Relaxed crystal structures

Sr2Ce2O5 (Cmcm), relaxed in r2SCAN:
{"group": "Cmcm", "cell": {"a": 3.503, "b": 11.86, "c": 14.716}, "sites": [["Sr", "4a", 0, 0, 0], ["Sr", "4c", 0, 0.5119, 0.25], ["Ce", "8f", 0, 0.2632, 0.1154], ["O", "4c", 0, 0.1597, 0.25], ["O", "8f", 0, 0.3509, 0.5446], ["O", "8f", 0, 0.1052, 0.6443]]}

Sr5Ce2O8 (Cmcm), relaxed in r2SCAN:
{"group": "Cmcm", "cell": {"a": 3.563, "b": 11.957, "c": 23.983}, "sites": [["Sr", "8f", 0, 0.6369, 0.0319], ["Sr", "8f", 0, 0.9084, 0.0998], ["Sr", "4c", 0, 0.4263, 0.25], ["Ce", "8f", 0, 0.1737, 0.168], ["O", "4c", 0, 0.0704, 0.25], ["O", "8f", 0, 0.802, 0.1857], ["O", "8f", 0, 0.5553, 0.1291], ["O", "8f", 0, 0.2705, 0.0675], ["O", "4a", 0, 0, 0]]}

Sr2Am2O5 (Cmcm), relaxed in r2SCAN:
{"group": "Cmcm", "cell": {"a": 3.478, "b": 11.745, "c": 14.546}, "sites": [["Sr", "4a", 0, 0, 0], ["Sr", "4c", 0, 0.5108, 0.25], ["Am", "8f", 0, 0.2604, 0.1154], ["O", "4c", 0, 0.159, 0.25], ["O", "8f", 0, 0.3527, 0.5505], ["O", "8f", 0, 0.1103, 0.6435]]}

Sr6Ce2O9 (Cmcm), relaxed in r2SCAN:
{"group": "Cmcm", "cell": {"a": 3.573, "b": 11.975, "c": 27.095}, "sites": [["Sr", "4a", 0, 0, 0], ["Sr", "8f", 0, 0.2737, 0.0575], ["Sr", "8f", 0, 0.5447, 0.1171], ["Sr", "4c", 0, 0.0632, 0.25], ["Ce", "8f", 0, 0.8101, 0.1776], ["O", "4c", 0, 0.7068, 0.25], ["O", "8f", 0, 0.438, 0.193], ["O", "8f", 0, 0.1914, 0.1435], ["O", "8f", 0, 0.9074, 0.0885], ["O", "8f", 0, 0.6355, 0.0287]]}

Sr3Ce2O6 (C2/m), relaxed in r2SCAN:
{"group": "C2/m", "cell": {"a": 6.324, "b": 10.819, "c": 6.211, "beta": 109.71}, "sites": [["Ce", "4g", 0, 0.1694, 0], ["Sr", "2c", 0, 0, 0.5], ["Sr", "4h", 0, 0.6546, 0.5], ["O", "4i", 0.2078, 0, 0.2434], ["O", "8j", 0.2734, 0.3108, 0.2481]]}

Sr2Ce2O5 (Pbam), relaxed in r2SCAN:
{"group": "Pbam", "cell": {"a": 11.819, "b": 14.723, "c": 3.52}, "sites": [["Sr", "2a", 0, 0, 0], ["Sr", "2d", 0, 0.5, 0.5], ["Sr", "4g", 0.246, 0.1242, 0], ["Ce", "4h", 0.2306, 0.88, 0.5], ["Ce", "4g", 0.4835, 0.7793, 0], ["O", "4g", 0.1035, 0.8474, 0], ["O", "4g", 0.3704, 0.9252, 0], ["O", "4h", 0.1533, 0.0247, 0.5], ["O", "4h", 0.3527, 0.743, 0.5], ["O", "4h", 0.5929, 0.8495, 0.5]]}

Sr3Ce4O9 (C2/m), relaxed in r2SCAN:
{"group": "C2/m", "cell": {"a": 26.625, "b": 3.521, "c": 11.795, "beta": 102.44}, "sites": [["Sr", "2a", 0, 0, 0], ["Sr", "2d", 0, 0.5, 0.5], ["Sr", "4i", 0.0696, 0, 0.2809], ["Sr", "4i", 0.2138, 0, 0.8544], ["Ce", "4i", 0.5679, 0, 0.8028], ["Ce", "4i", 0.1263, 0, 0.5809], ["Ce", "4i", 0.7122, 0, 0.3697], ["Ce", "4i", 0.1577, 0, 0.0933], ["O", "4i", 0.0855, 0, 0.9376], ["O", "4i", 0.5141, 0, 0.1607], ["O", "4i", 0.6453, 0, 0.7206], ["O", "4i", 0.5869, 0, 0.4514], ["O", "4i", 0.0425, 0, 0.6493], ["O", "4i", 0.201, 0, 0.498], ["O", "4i", 0.6363, 0, 0.2184], ["O", "4i", 0.2337, 0, 0.2461], ["O", "4i", 0.6976, 0, 1.007]]}

Sr2Ce2O5 (Cmcm), relaxed in r2SCANh:
{"group": "Cmcm", "cell": {"a": 3.5, "b": 11.845, "c": 14.723}, "sites": [["Sr", "4a", 0, 0, 0], ["Sr", "4c", 0, 0.5118, 0.25], ["Ce", "8f", 0, 0.263, 0.1154], ["O", "4c", 0, 0.1596, 0.25], ["O", "8f", 0, 0.3509, 0.5445], ["O", "8f", 0, 0.1051, 0.6441]]}

K2SrO2 (Pbcn), relaxed in HSE06:
{"group": "Pbcn", "cell": {"a": 10.124, "b": 6.484, "c": 6.699}, "sites": [["Sr", "4c", 0, 0.0293, 0.25], ["K", "8d", 0.3441, 0.0858, 0.1111], ["O", "8d", 0.1055, 0.2068, 0.9762]]}

Rb2SrO2 (Pbcn), relaxed in HSE06:
{"group": "Pbcn", "cell": {"a": 10.758, "b": 6.668, "c": 6.779}, "sites": [["Sr", "4c", 0, 0.0245, 0.25], ["Rb", "8d", 0.3424, 0.0887, 0.1063], ["O", "8d", 0.1028, 0.1953, 0.9806]]}

Sr3Nd4O9 (C2/m), relaxed in r2SCANh:
{"group": "C2/m", "cell": {"a": 26.04, "b": 3.509, "c": 12.076, "beta": 105.3}, "sites": [["Sr", "2a", 0, 0, 0], ["Sr", "2d", 0, 0.5, 0.5], ["Sr", "4i", 0.1472, 0, 0.5977], ["Sr", "4i", 0.6486, 0, 0.0825], ["Nd", "4i", 0.0693, 0, 0.3014], ["Nd", "4i", 0.5623, 0, 0.7982], ["Nd", "4i", 0.7177, 0, 0.8674], ["Nd", "4i", 0.7132, 0, 0.3678], ["O", "4i", 0.1539, 0, 0.2651], ["O", "4i", 0.6348, 0, 0.7289], ["O", "4i", 0.0807, 0, 0.9362], ["O", "4i", 0.5903, 0, 0.4396], ["O", "4i", 0.0192, 0, 0.6606], ["O", "4i", 0.5308, 0, 0.1644], ["O", "4i", 0.1981, 0, 0.9932], ["O", "4i", 0.2521, 0, 0.7877], ["O", "4i", 0.7213, 0, 0.5668]]}

Sr6Ce2O9 (C2/m), relaxed in r2SCAN:
{"group": "C2/m", "cell": {"a": 11.961, "b": 3.581, "c": 27.198, "beta": 97.3}, "sites": [["Sr", "4i", 0.6451, 0, 0.0292], ["Sr", "4i", 0.9349, 0, 0.0871], ["Sr", "4i", 0.2256, 0, 0.1458], ["Sr", "4i", 0.5153, 0, 0.203], ["Sr", "4i", 0.8038, 0, 0.2634], ["Sr", "4i", 0.3604, 0, 0.3975], ["Ce", "4i", 0.0864, 0, 0.3234], ["Ce", "4i", 0.1237, 0, 0.4696], ["O", "2a", 0, 0, 0], ["O", "4i", 0.2899, 0, 0.0583], ["O", "4i", 0.5804, 0, 0.1162], ["O", "4i", 0.869, 0, 0.1743], ["O", "4i", 0.1581, 0, 0.2346], ["O", "4i", 0.4582, 0, 0.289], ["O", "4i", 0.7181, 0, 0.3398], ["O", "4i", 0.0027, 0, 0.3953], ["O", "4i", 0.7526, 0, 0.4548], ["O", "2d", 0, 0.5, 0.5]]}
